Relaxed surfaces of Ta4S9 (R3m)

Miller indices refer to the conventional cell with roughly a = 6.7 Å, c = 22.8 Å. A slab's termination, or an adsorbate's site, needn't be the most stable one. Unless it was free, the lattice is the bulk crystal's, which may come from another functional.

A (0001) slab (18 S and 8 Ta atoms), relaxed in r2SCAN+rVV10 with the first 12 atoms held:
26
Lattice="6.6763 0 0 -3.3381 5.7818 0 0 0 27.4559" pbc="T T F"
S -1.661 2.896 10.604
S 1.661 2.896 10.604
S 0 5.772 10.604
S 0 0 12.384
S 1.698 0.981 15.072
S 4.978 0.981 15.072
S 3.338 3.821 15.072
S 0 3.855 15.217
Ta 0 1.803 16.627
Ta -1.777 4.88 16.627
Ta 1.777 4.88 16.627
Ta 3.338 1.927 16.663
S -1.643 2.906 7.449
S 1.643 2.906 7.449
S 0 5.751 7.449
S 0 0 7.606
Ta 1.776 1.026 9.009
Ta 4.9 1.026 9.009
Ta 3.338 3.731 9.009
Ta 0 3.855 9.042
S 0 0 10.437
S 0 3.855 18.073
S 1.677 0.968 18.221
S 4.999 0.968 18.221
S 3.338 3.845 18.221
S 0 3.855 20.019
